Relaxed structures: Pnma CaSnO3(010) on P-4m2 AlInAs2(100) [zincblende (110)]

3 cells of CaSnO3(010) on 4 of AlInAs2(100), with [100] along [001]; the film is strained by +3.8% and +0.2% in the plane and −1.1% along its normal. The learned potential PET-MAD placed the film on the substrate, for up to three pairs of terminations. DFT then relaxed up to 6 Å on each side of the interface, with the rest of the substrate held and the rest of the film rigid, and the same atoms of each slab alone.

The interface (24 Al, 48 As, 30 Ca, 24 In, 90 O and 30 Sn atoms), relaxed in r2SCAN+rVV10:
246
Lattice="0 5.8982 0 -16.5592 0 0 0 0 56" pbc="T T F"
As -14.491 4.077 6.608
As -10.351 4.077 6.608
As -6.212 4.077 6.608
As -2.072 4.077 6.608
In -12.421 5.458 7.263
In -8.281 5.458 7.263
In -4.142 5.458 7.263
In -0.002 5.458 7.263
Al -14.488 2.947 8.79
Al -10.348 2.947 8.79
Al -6.208 2.947 8.79
Al -2.068 2.947 8.79
As -12.418 1.599 8.854
As -8.278 1.599 8.854
As -4.139 1.599 8.854
As 0.001 1.599 8.854
As -14.486 4.267 10.912
As -10.346 4.267 10.912
As -6.206 4.267 10.912
As -2.066 4.267 10.912
In -16.555 5.884 10.95
In -12.415 5.884 10.95
In -8.275 5.884 10.95
In -4.136 5.884 10.95
As -12.419 1.601 12.995
As -8.28 1.601 12.995
As -4.14 1.601 12.995
As 0 1.601 12.995
Al -14.489 2.949 12.995
Al -10.35 2.949 12.995
Al -6.21 2.949 12.995
Al -2.07 2.949 12.995
In -12.419 0 15.065
In -8.28 0 15.065
In -4.14 0 15.065
In 0 0 15.065
As -14.489 4.297 15.065
As -10.35 4.297 15.065
As -6.21 4.297 15.065
As -2.07 4.297 15.065
As -12.419 1.601 17.135
As -8.28 1.601 17.135
As -4.14 1.601 17.135
As 0 1.601 17.135
Al -14.489 2.949 17.135
Al -10.35 2.949 17.135
Al -6.21 2.949 17.135
Al -2.07 2.949 17.135
In -12.419 0 19.205
In -8.28 0 19.205
In -4.14 0 19.205
In 0 0 19.205
As -14.489 4.297 19.205
As -10.35 4.297 19.205
As -6.21 4.297 19.205
As -2.07 4.297 19.205
As -12.419 1.601 21.275
As -8.28 1.601 21.275
As -4.14 1.601 21.275
As 0 1.601 21.275
Al -14.489 2.949 21.275
Al -10.35 2.949 21.275
Al -6.21 2.949 21.275
Al -2.07 2.949 21.275
In -12.419 0 23.345
In -8.28 0 23.345
In -4.14 0 23.345
In 0 0 23.345
As -14.489 4.297 23.345
As -10.35 4.297 23.345
As -6.21 4.297 23.345
As -2.07 4.297 23.345
Al -2.055 2.878 25.347
As -12.422 1.637 25.402
As -8.277 1.617 25.42
As -4.16 1.561 25.43
Al -6.213 2.935 25.429
Al -14.492 2.975 25.422
Al -10.347 2.962 25.403
As -16.532 1.563 25.457
As -2.063 4.253 27.337
As -10.293 4.46 27.356
In -4.213 5.676 27.378
In -8.19 0.043 27.5
In -12.376 0.093 27.503
As -14.416 4.353 27.48
In -16.556 5.832 27.546
As -6.316 4.171 27.593
As -4.351 1.525 29.253
Al -2.328 2.887 29.347
As -0.082 1.764 29.445
Al -10.28 3.207 29.396
As -12.256 1.77 29.495
Al -14.454 2.964 29.508
As -8.345 1.674 29.582
Al -6.228 2.975 29.828
O -2.873 3.979 30.553
O -10.107 3.604 31.111
O -14.676 3.731 31.055
O -8.916 0.966 31.262
Sn -7.897 4.902 31.539
O -5.857 3.062 31.581
O -14.222 0.705 31.791
Sn -4.743 1.291 31.818
Sn -10.916 1.781 31.854
O -2.882 0.623 31.971
Sn -16.066 1.526 31.965
Sn -1.982 4.704 32.091
Sn -13.332 4.796 32.053
O -6.221 0.084 32.392
O -11.685 0.009 32.517
O -0.923 2.997 32.54
O -12.312 3.103 32.635
O -0.426 5.79 32.66
O -8.357 4.853 33.641
O -10.008 1.955 33.745
Ca -5.239 4.241 33.719
Ca -7.761 1.31 33.81
O -4.491 1.964 33.788
Ca -13.299 1.397 33.942
O -15.475 1.978 33.904
Ca -10.625 4.32 33.851
O -2.952 4.617 33.872
O -13.994 4.913 33.948
Ca -2.174 1.463 33.962
Ca -16.145 4.232 34.106
O -6.721 2.901 35.236
O -6.155 5.823 35.335
O -11.631 5.81 35.427
O -12.241 2.867 35.468
O -1.184 2.887 35.496
O -0.669 5.833 35.459
Sn -10.575 1.692 35.747
Sn -7.809 4.638 35.723
Sn -16.081 1.667 35.822
Sn -5.058 1.688 35.751
Sn -13.317 4.639 35.819
Sn -2.338 4.622 35.807
O -8.869 0.527 36.096
O -9.461 3.461 36.147
O -3.41 0.488 36.174
O -14.988 3.437 36.243
O -14.426 0.486 36.25
O -3.978 3.401 36.262
O -11.165 1.448 37.728
O -5.645 1.448 37.728
O -0.125 1.448 37.728
Ca -13.418 2.033 37.729
Ca -7.898 2.033 37.729
Ca -2.379 2.033 37.729
O -12.749 4.396 37.728
O -7.229 4.396 37.728
O -1.709 4.396 37.728
Ca -16.015 4.982 37.727
Ca -10.495 4.982 37.727
Ca -4.976 4.982 37.727
O -14.43 0.496 39.258
O -8.91 0.496 39.258
O -3.39 0.496 39.258
O -15.004 3.445 39.26
O -9.485 3.445 39.26
O -3.965 3.445 39.26
Sn -16.095 1.688 39.677
Sn -10.575 1.688 39.677
Sn -5.056 1.688 39.677
Sn -13.338 4.639 39.677
Sn -7.818 4.639 39.677
Sn -2.298 4.639 39.677
O -12.242 2.883 40.096
O -6.722 2.883 40.096
O -1.203 2.883 40.096
O -11.671 5.833 40.093
O -6.151 5.833 40.093
O -0.631 5.833 40.093
Ca -13.252 1.347 41.626
Ca -7.732 1.347 41.626
Ca -2.212 1.347 41.626
O -15.508 1.929 41.627
O -9.989 1.929 41.627
O -4.469 1.929 41.627
Ca -16.181 4.294 41.625
Ca -10.661 4.294 41.625
Ca -5.141 4.294 41.625
O -13.924 4.882 41.625
O -8.405 4.882 41.625
O -2.885 4.882 41.625
O -12.241 2.885 43.157
O -6.722 2.885 43.157
O -1.202 2.885 43.157
O -11.671 5.832 43.157
O -6.152 5.832 43.157
O -0.632 5.832 43.157
Sn -16.097 1.689 43.575
Sn -10.577 1.689 43.575
Sn -5.057 1.689 43.575
Sn -13.337 4.639 43.575
Sn -7.817 4.639 43.575
Sn -2.297 4.639 43.575
O -14.431 0.496 43.994
O -8.911 0.496 43.994
O -3.391 0.496 43.994
O -15.002 3.445 43.991
O -9.483 3.445 43.991
O -3.963 3.445 43.991
O -11.17 1.443 45.52
O -5.65 1.443 45.52
O -0.13 1.443 45.52
Ca -13.422 2.044 45.497
Ca -7.902 2.044 45.497
Ca -2.382 2.044 45.497
O -12.744 4.392 45.521
O -7.224 4.392 45.521
O -1.704 4.392 45.521
Ca -16.013 4.993 45.496
Ca -10.493 4.993 45.496
Ca -4.973 4.993 45.496
O -14.392 0.535 47.033
O -8.872 0.535 47.033
O -3.352 0.535 47.033
O -15.041 3.483 47.033
O -9.521 3.483 47.033
O -4.002 3.483 47.033
Sn -16.114 1.673 47.472
Sn -10.594 1.673 47.472
Sn -5.074 1.673 47.472
Sn -13.321 4.622 47.471
Sn -7.801 4.622 47.471
Sn -2.281 4.622 47.471
O -12.289 2.844 47.874
O -6.769 2.844 47.874
O -1.249 2.844 47.874
O -11.626 5.793 47.874
O -6.106 5.793 47.874
O -0.587 5.793 47.874
Ca -13.456 1.266 49.175
Ca -7.936 1.266 49.175
Ca -2.416 1.266 49.175
Ca -15.976 4.216 49.175
Ca -10.457 4.216 49.175
Ca -4.937 4.216 49.175
O -15.584 1.957 49.393
O -10.065 1.957 49.393
O -4.545 1.957 49.393
O -13.85 4.905 49.393
O -8.33 4.905 49.393
O -2.81 4.905 49.393

The strained slab of Pnma CaSnO3(010) alone (30 Ca, 90 O and 30 Sn atoms), relaxed in r2SCAN+rVV10:
150
Lattice="0 5.8982 0 -16.5592 0 0 0 0 32" pbc="T T F"
O -14.396 0.499 7.085
O -8.876 0.499 7.085
O -3.356 0.499 7.085
O -15.041 3.448 7.084
O -9.521 3.448 7.084
O -4.002 3.448 7.084
Sn -16.004 1.66 7.462
Sn -10.484 1.66 7.462
Sn -4.964 1.66 7.462
Sn -13.433 4.609 7.462
Sn -7.913 4.609 7.462
Sn -2.393 4.609 7.462
O -11.772 0.036 7.782
O -6.252 0.036 7.782
O -0.733 0.036 7.782
O -12.145 2.985 7.782
O -6.625 2.985 7.781
O -1.106 2.986 7.781
Ca -13.227 1.36 9.305
Ca -7.707 1.36 9.305
Ca -2.187 1.36 9.305
Ca -16.21 4.31 9.305
Ca -10.691 4.31 9.305
Ca -5.171 4.31 9.304
O -15.506 1.924 9.394
O -9.986 1.924 9.394
O -4.466 1.924 9.394
O -13.931 4.873 9.394
O -8.411 4.873 9.394
O -2.892 4.873 9.394
O -12.236 2.896 10.869
O -6.716 2.896 10.869
O -1.196 2.896 10.869
O -11.681 5.845 10.87
O -6.161 5.845 10.87
O -0.642 5.845 10.87
Sn -16.098 1.693 11.327
Sn -10.578 1.693 11.327
Sn -5.058 1.693 11.327
Sn -13.339 4.642 11.327
Sn -7.819 4.642 11.327
Sn -2.3 4.642 11.327
O -14.443 0.482 11.755
O -8.923 0.482 11.755
O -3.403 0.482 11.755
O -14.994 3.431 11.756
O -9.474 3.431 11.755
O -3.954 3.431 11.755
O -11.167 1.443 13.262
O -5.647 1.443 13.262
O -0.127 1.443 13.262
Ca -13.42 2.027 13.263
Ca -7.9 2.027 13.263
Ca -2.381 2.027 13.263
O -12.751 4.391 13.263
O -7.231 4.391 13.263
O -1.711 4.391 13.263
Ca -16.017 4.977 13.261
Ca -10.497 4.977 13.261
Ca -4.978 4.977 13.261
O -14.432 0.491 14.792
O -8.912 0.491 14.792
O -3.392 0.491 14.792
O -15.006 3.439 14.794
O -9.487 3.439 14.794
O -3.967 3.439 14.794
Sn -16.097 1.683 15.212
Sn -10.578 1.683 15.212
Sn -5.058 1.683 15.212
Sn -13.34 4.633 15.211
Sn -7.82 4.633 15.211
Sn -2.3 4.633 15.211
O -12.244 2.878 15.63
O -6.724 2.878 15.63
O -1.205 2.878 15.63
O -11.673 5.827 15.627
O -6.153 5.827 15.627
O -0.633 5.827 15.627
Ca -13.254 1.341 17.16
Ca -7.734 1.341 17.16
Ca -2.214 1.341 17.16
O -15.51 1.923 17.161
O -9.991 1.923 17.161
O -4.471 1.923 17.161
Ca -16.183 4.288 17.16
Ca -10.663 4.288 17.16
Ca -5.143 4.288 17.16
O -13.926 4.877 17.159
O -8.407 4.877 17.159
O -2.887 4.877 17.159
O -12.243 2.879 18.691
O -6.724 2.879 18.691
O -1.204 2.879 18.691
O -11.673 5.827 18.691
O -6.154 5.827 18.691
O -0.634 5.827 18.691
Sn -16.099 1.684 19.109
Sn -10.579 1.684 19.109
Sn -5.059 1.684 19.109
Sn -13.339 4.634 19.109
Sn -7.819 4.634 19.109
Sn -2.299 4.634 19.109
O -14.433 0.49 19.528
O -8.913 0.49 19.528
O -3.393 0.49 19.528
O -15.005 3.439 19.525
O -9.485 3.439 19.525
O -3.965 3.439 19.525
Ca -13.424 2.038 21.032
Ca -7.904 2.038 21.032
Ca -2.384 2.038 21.032
Ca -16.015 4.987 21.03
Ca -10.495 4.987 21.03
Ca -4.975 4.987 21.03
O -11.172 1.438 21.055
O -5.652 1.438 21.055
O -0.133 1.438 21.055
O -12.746 4.386 21.055
O -7.226 4.386 21.055
O -1.706 4.386 21.055
O -14.394 0.529 22.567
O -8.874 0.529 22.567
O -3.354 0.529 22.567
O -15.043 3.477 22.567
O -9.524 3.477 22.567
O -4.004 3.477 22.567
Sn -16.116 1.667 23.006
Sn -10.596 1.667 23.006
Sn -5.077 1.667 23.006
Sn -13.323 4.616 23.006
Sn -7.803 4.616 23.006
Sn -2.283 4.616 23.006
O -12.291 2.839 23.408
O -6.771 2.839 23.408
O -1.251 2.839 23.408
O -11.628 5.787 23.409
O -6.108 5.787 23.409
O -0.589 5.787 23.409
Ca -13.458 1.261 24.709
Ca -7.938 1.261 24.709
Ca -2.418 1.261 24.709
Ca -15.978 4.211 24.709
Ca -10.459 4.211 24.709
Ca -4.939 4.211 24.709
O -15.586 1.952 24.928
O -10.067 1.952 24.928
O -4.547 1.952 24.928
O -13.852 4.9 24.927
O -8.332 4.9 24.927
O -2.812 4.9 24.927

The interface (24 Al, 48 As, 30 Ca, 24 In, 90 O and 30 Sn atoms), relaxed in r2SCAN+rVV10:
246
Lattice="0 5.8982 0 -16.5592 0 0 0 0 57.6" pbc="T T F"
As -12.423 1.471 7.295
As -8.284 1.471 7.295
As -4.144 1.471 7.295
As -0.004 1.471 7.295
Al -14.493 2.555 8.038
Al -10.353 2.555 8.038
Al -6.213 2.555 8.038
Al -2.074 2.555 8.038
In -16.557 0.035 9.526
In -12.418 0.035 9.526
In -8.278 0.035 9.526
In -4.138 0.035 9.526
As -14.489 4.321 9.705
As -10.349 4.321 9.705
As -6.209 4.321 9.705
As -2.069 4.321 9.705
As -12.42 1.577 11.692
As -8.28 1.577 11.692
As -4.14 1.577 11.692
As 0 1.577 11.692
Al -14.489 2.933 11.747
Al -10.35 2.933 11.747
Al -6.21 2.933 11.747
Al -2.07 2.933 11.747
In -12.419 0 13.79
In -8.28 0 13.79
In -4.14 0 13.79
In 0 0 13.79
As -14.489 4.297 13.79
As -10.35 4.297 13.79
As -6.21 4.297 13.79
As -2.07 4.297 13.79
As -12.419 1.601 15.86
As -8.28 1.601 15.86
As -4.14 1.601 15.86
As 0 1.601 15.86
Al -14.489 2.949 15.86
Al -10.35 2.949 15.86
Al -6.21 2.949 15.86
Al -2.07 2.949 15.86
In -12.419 0 17.93
In -8.28 0 17.93
In -4.14 0 17.93
In 0 0 17.93
As -14.489 4.297 17.93
As -10.35 4.297 17.93
As -6.21 4.297 17.93
As -2.07 4.297 17.93
As -12.419 1.601 20
As -8.28 1.601 20
As -4.14 1.601 20
As 0 1.601 20
Al -14.489 2.949 20
Al -10.35 2.949 20
Al -6.21 2.949 20
Al -2.07 2.949 20
In -12.419 0 22.07
In -8.28 0 22.07
In -4.14 0 22.07
In 0 0 22.07
As -14.489 4.297 22.07
As -10.35 4.297 22.07
As -6.21 4.297 22.07
As -2.07 4.297 22.07
As -12.419 1.601 24.14
As -8.28 1.601 24.14
As -4.14 1.601 24.14
As 0 1.601 24.14
Al -14.489 2.949 24.14
Al -10.35 2.949 24.14
Al -6.21 2.949 24.14
Al -2.07 2.949 24.14
In -4.106 5.795 26.108
As -10.389 4.332 26.175
As -6.236 4.333 26.164
As -2.013 4.271 26.201
In -8.321 5.893 26.187
In -16.537 0.044 26.279
In -12.441 0.063 26.274
As -14.491 4.29 26.255
As -4.211 1.549 28.087
Al -6.215 2.902 28.143
As -8.29 1.696 28.17
Al -2.141 2.835 28.207
As -12.335 1.723 28.349
Al -14.506 2.9 28.338
Al -10.266 3.134 28.314
As -0.042 1.553 28.455
As -2.475 4.263 30.14
In -8.081 0.167 30.194
In -4.346 0.151 30.249
As -6.248 4.194 30.226
In -12.309 5.803 30.206
As -14.493 4.366 30.289
In -0.27 5.53 30.34
As -10.11 4.391 30.388
O -6.809 3.393 31.778
O -1.158 0.371 32.108
O -12.543 0.304 32.284
O -7.435 0.269 32.283
O -11.943 3.236 32.637
Sn -5.283 1.204 32.662
O -0.691 3.286 32.666
Sn -2.541 4.086 32.798
Sn -13.678 4.271 32.834
Sn -8.421 4.359 32.767
Sn -16.349 1.486 32.995
Sn -11.024 1.462 32.967
O -9.357 2.633 33.334
O -3.784 2.583 33.327
O -4.099 5.453 33.257
O -15.175 5.699 33.347
O -9.898 5.695 33.418
O -14.761 2.642 33.459
O -5.963 1.559 34.586
O -7.578 4.51 34.648
Ca -8.232 1.046 34.694
Ca -5.269 3.952 34.725
O -2.023 4.583 34.75
Ca -2.773 0.975 34.779
O -0.544 1.58 34.846
Ca -10.916 4.022 34.813
Ca -16.327 4.08 34.763
O -13.114 4.634 34.784
Ca -13.796 1.03 34.888
O -11.597 1.642 34.865
O -9.244 2.553 36.296
O -3.755 2.564 36.276
O -15.355 5.542 36.347
O -9.826 5.51 36.317
O -4.317 5.513 36.267
O -14.795 2.585 36.353
Sn -16.469 1.394 36.742
Sn -10.916 1.381 36.734
Sn -5.409 1.364 36.661
Sn -13.687 4.333 36.723
Sn -8.17 4.314 36.657
Sn -2.635 4.322 36.7
O -6.491 3.124 37.048
O -7.067 0.179 37.059
O -1.571 0.173 37.15
O -12.013 3.148 37.141
O -12.584 0.181 37.155
O -1.005 3.13 37.164
O -15.859 1.137 38.647
O -10.339 1.137 38.647
O -4.819 1.137 38.647
Ca -13.605 1.723 38.645
Ca -8.085 1.723 38.645
Ca -2.566 1.723 38.645
O -14.274 4.087 38.647
O -8.755 4.087 38.647
O -3.235 4.087 38.647
Ca -16.528 4.671 38.647
Ca -11.008 4.671 38.647
Ca -5.488 4.671 38.647
O -12.594 0.185 40.179
O -7.075 0.185 40.179
O -1.555 0.185 40.179
O -12.02 3.135 40.176
O -6.5 3.135 40.176
O -0.98 3.135 40.176
Sn -16.448 1.379 40.595
Sn -10.928 1.379 40.595
Sn -5.408 1.379 40.595
Sn -13.685 4.327 40.596
Sn -8.165 4.327 40.596
Sn -2.646 4.327 40.596
O -14.781 2.573 41.011
O -9.261 2.573 41.011
O -3.741 2.573 41.011
O -15.352 5.522 41.014
O -9.832 5.522 41.014
O -4.312 5.522 41.014
Ca -13.771 1.034 42.544
Ca -8.251 1.034 42.544
Ca -2.731 1.034 42.544
O -11.514 1.623 42.543
O -5.995 1.623 42.543
O -0.475 1.623 42.543
Ca -16.361 3.985 42.544
Ca -10.842 3.985 42.544
Ca -5.322 3.985 42.544
O -13.098 4.568 42.545
O -7.579 4.568 42.545
O -2.059 4.568 42.545
O -14.781 2.573 44.075
O -9.261 2.573 44.075
O -3.742 2.573 44.075
O -15.351 5.524 44.076
O -9.832 5.524 44.076
O -4.312 5.524 44.076
Sn -16.447 1.38 44.493
Sn -10.927 1.38 44.493
Sn -5.407 1.38 44.493
Sn -13.687 4.328 44.493
Sn -8.167 4.328 44.493
Sn -2.647 4.328 44.493
O -12.593 0.186 44.909
O -7.073 0.186 44.909
O -1.553 0.186 44.909
O -12.021 3.135 44.912
O -6.501 3.135 44.912
O -0.981 3.135 44.912
O -15.854 1.132 46.439
O -10.334 1.132 46.439
O -4.814 1.132 46.439
Ca -13.603 1.733 46.414
Ca -8.083 1.733 46.414
Ca -2.563 1.733 46.414
O -14.28 4.082 46.439
O -8.76 4.082 46.439
O -3.24 4.082 46.439
Ca -16.532 4.683 46.416
Ca -11.012 4.683 46.416
Ca -5.492 4.683 46.416
O -12.631 0.223 47.951
O -7.112 0.223 47.951
O -1.592 0.223 47.951
O -11.982 3.174 47.951
O -6.462 3.174 47.951
O -0.942 3.174 47.951
Sn -16.43 1.362 48.39
Sn -10.911 1.362 48.39
Sn -5.391 1.362 48.39
Sn -13.704 4.311 48.391
Sn -8.184 4.311 48.391
Sn -2.664 4.311 48.391
O -14.736 2.534 48.793
O -9.216 2.534 48.793
O -3.696 2.534 48.793
O -15.399 5.483 48.792
O -9.879 5.483 48.792
O -4.359 5.483 48.792
Ca -13.566 0.957 50.093
Ca -8.047 0.957 50.093
Ca -2.527 0.957 50.093
Ca -11.046 3.905 50.093
Ca -5.526 3.905 50.093
Ca -0.006 3.905 50.093
O -11.44 1.646 50.311
O -5.92 1.646 50.311
O -0.401 1.646 50.311
O -13.175 4.596 50.312
O -7.655 4.596 50.312
O -2.135 4.596 50.312

The interface (24 Al, 48 As, 30 Ca, 24 In, 90 O and 30 Sn atoms), relaxed in r2SCAN+rVV10:
246
Lattice="0 5.8982 0 -16.5592 0 0 0 0 57.6" pbc="T T F"
As -14.491 4.077 7.138
As -10.351 4.077 7.138
As -6.212 4.077 7.138
As -2.072 4.077 7.138
In -12.421 5.458 7.792
In -8.281 5.458 7.792
In -4.142 5.458 7.792
In -0.002 5.458 7.792
Al -14.488 2.947 9.319
Al -10.348 2.947 9.319
Al -6.208 2.947 9.319
Al -2.068 2.947 9.319
As -12.418 1.599 9.384
As -8.278 1.599 9.384
As -4.139 1.599 9.384
As 0.001 1.599 9.384
As -14.486 4.267 11.441
As -10.346 4.267 11.441
As -6.206 4.267 11.441
As -2.066 4.267 11.441
In -16.555 5.884 11.48
In -12.415 5.884 11.48
In -8.275 5.884 11.48
In -4.136 5.884 11.48
As -12.419 1.601 13.525
As -8.28 1.601 13.525
As -4.14 1.601 13.525
As 0 1.601 13.525
Al -14.489 2.949 13.525
Al -10.35 2.949 13.525
Al -6.21 2.949 13.525
Al -2.07 2.949 13.525
In -12.419 0 15.595
In -8.28 0 15.595
In -4.14 0 15.595
In 0 0 15.595
As -14.489 4.297 15.595
As -10.35 4.297 15.595
As -6.21 4.297 15.595
As -2.07 4.297 15.595
As -12.419 1.601 17.665
As -8.28 1.601 17.665
As -4.14 1.601 17.665
As 0 1.601 17.665
Al -14.489 2.949 17.665
Al -10.35 2.949 17.665
Al -6.21 2.949 17.665
Al -2.07 2.949 17.665
In -12.419 0 19.735
In -8.28 0 19.735
In -4.14 0 19.735
In 0 0 19.735
As -14.489 4.297 19.735
As -10.35 4.297 19.735
As -6.21 4.297 19.735
As -2.07 4.297 19.735
As -12.419 1.601 21.805
As -8.28 1.601 21.805
As -4.14 1.601 21.805
As 0 1.601 21.805
Al -14.489 2.949 21.805
Al -10.35 2.949 21.805
Al -6.21 2.949 21.805
Al -2.07 2.949 21.805
In -12.419 0 23.874
In -8.28 0 23.874
In -4.14 0 23.874
In 0 0 23.874
As -14.489 4.297 23.874
As -10.35 4.297 23.874
As -6.21 4.297 23.874
As -2.07 4.297 23.874
As -12.453 1.622 25.925
As -8.265 1.604 25.912
Al -10.359 2.921 25.873
Al -6.176 2.904 25.856
As -16.553 1.569 26.008
As -4.1 1.581 25.965
Al -14.521 2.999 26.046
Al -2.035 2.976 26.01
As -10.364 4.422 27.816
As -6.164 4.302 27.861
In -12.541 0.004 27.978
In -8.235 5.874 27.96
In -4.049 5.868 28.049
In -16.508 0.044 28.188
As -2.014 4.262 28.171
As -14.503 4.239 28.272
Al -6.262 2.431 29.346
Al -10.304 2.605 29.347
As -12.269 1.527 30.071
As -8.331 1.456 30.145
As -4.293 1.409 30.243
As -16.491 1.61 30.263
Al -2.273 2.858 30.267
Al -14.351 2.793 30.494
O -2.527 3.47 31.888
O -14.109 3.265 32.235
O -8.483 3.243 32.639
Ca -3.459 5.474 32.561
Ca -14.534 5.597 32.643
O -12.389 0.224 32.696
O -6.744 0.181 32.668
O -1.406 0.345 32.734
Ca -6.376 2.426 32.721
Ca -8.879 5.487 32.668
Ca -11.802 2.461 32.803
Ca -0.735 2.526 32.864
O -5.052 4.067 33.924
O -10.063 1.125 34.116
O -15.595 1.213 34.107
O -4.486 1.162 34.094
O -16.159 4.174 34.051
O -10.727 4.059 34.162
Sn -9.004 2.922 34.526
Sn -14.555 2.964 34.514
Sn -11.76 5.827 34.516
Sn -6.216 5.842 34.536
Sn -0.761 5.869 34.521
Sn -3.538 2.908 34.619
O -12.874 1.839 34.908
O -13.506 4.684 34.927
O -7.293 1.749 34.982
O -1.825 1.838 35.007
O -2.423 4.616 34.955
O -7.884 4.67 35.037
Ca -14.464 0.345 36.466
Ca -8.949 0.328 36.458
Ca -3.413 0.319 36.496
O -15.156 2.69 36.472
O -9.611 2.673 36.476
O -4.172 2.66 36.51
Ca -11.865 3.273 36.487
Ca -6.42 3.273 36.541
Ca -0.826 3.288 36.546
O -11.233 5.646 36.47
O -5.623 5.585 36.465
O -0.183 5.643 36.457
O -12.898 1.73 38.002
O -7.378 1.73 38.002
O -1.858 1.73 38.002
O -13.472 4.679 38.004
O -7.953 4.679 38.004
O -2.433 4.679 38.004
Sn -14.563 2.922 38.421
Sn -9.044 2.922 38.421
Sn -3.524 2.922 38.421
Sn -11.806 5.873 38.42
Sn -6.286 5.873 38.42
Sn -0.767 5.873 38.42
O -15.659 1.168 38.837
O -10.139 1.168 38.837
O -4.619 1.168 38.837
O -16.23 4.117 38.839
O -10.71 4.117 38.839
O -5.19 4.117 38.839
O -12.392 0.218 40.369
O -6.873 0.218 40.369
O -1.353 0.218 40.369
Ca -11.72 2.58 40.369
Ca -6.2 2.58 40.369
Ca -0.68 2.58 40.369
O -13.976 3.163 40.37
O -8.457 3.163 40.37
O -2.937 3.163 40.37
Ca -14.649 5.528 40.369
Ca -9.129 5.528 40.369
Ca -3.609 5.528 40.369
O -15.659 1.168 41.9
O -10.139 1.168 41.9
O -4.62 1.168 41.9
O -16.229 4.119 41.901
O -10.71 4.119 41.901
O -5.19 4.119 41.901
Sn -14.565 2.923 42.318
Sn -9.045 2.923 42.318
Sn -3.525 2.923 42.318
Sn -11.805 5.873 42.318
Sn -6.285 5.873 42.318
Sn -0.765 5.873 42.318
O -12.899 1.73 42.738
O -7.379 1.73 42.738
O -1.859 1.73 42.738
O -13.471 4.679 42.734
O -7.951 4.679 42.734
O -2.431 4.679 42.734
Ca -14.483 0.318 44.266
Ca -8.964 0.318 44.266
Ca -3.444 0.318 44.266
O -15.152 2.682 44.267
O -9.633 2.682 44.267
O -4.113 2.682 44.267
Ca -11.886 3.267 44.268
Ca -6.367 3.267 44.268
Ca -0.847 3.267 44.268
O -11.217 5.63 44.267
O -5.697 5.63 44.267
O -0.177 5.63 44.267
O -12.898 1.73 45.797
O -7.378 1.73 45.797
O -1.858 1.73 45.797
O -13.472 4.679 45.799
O -7.953 4.679 45.799
O -2.433 4.679 45.799
Sn -14.565 2.931 46.211
Sn -9.045 2.931 46.211
Sn -3.526 2.931 46.211
Sn -11.805 5.88 46.211
Sn -6.286 5.88 46.211
Sn -0.766 5.88 46.211
O -15.66 1.178 46.656
O -10.14 1.178 46.656
O -4.62 1.178 46.656
O -16.23 4.126 46.656
O -10.711 4.126 46.656
O -5.191 4.126 46.656
O -12.389 0.215 48.145
O -6.87 0.215 48.145
O -1.35 0.215 48.145
O -13.98 3.165 48.145
O -8.46 3.165 48.145
O -2.94 3.165 48.145
Ca -11.704 2.599 48.23
Ca -6.184 2.599 48.23
Ca -0.664 2.599 48.23
Ca -14.665 5.548 48.229
Ca -9.146 5.548 48.229
Ca -3.626 5.548 48.229
O -15.755 1.269 49.749
O -10.235 1.269 49.749
O -4.715 1.269 49.749
O -16.133 4.218 49.75
O -10.613 4.218 49.75
O -5.093 4.218 49.75
Sn -14.474 2.896 50.084
Sn -8.954 2.896 50.084
Sn -3.435 2.896 50.084
Sn -11.893 5.845 50.085
Sn -6.374 5.845 50.085
Sn -0.854 5.845 50.085
O -12.854 1.741 50.458
O -7.334 1.741 50.458
O -1.815 1.741 50.458
O -13.514 4.69 50.457
O -7.994 4.69 50.457
O -2.474 4.69 50.457
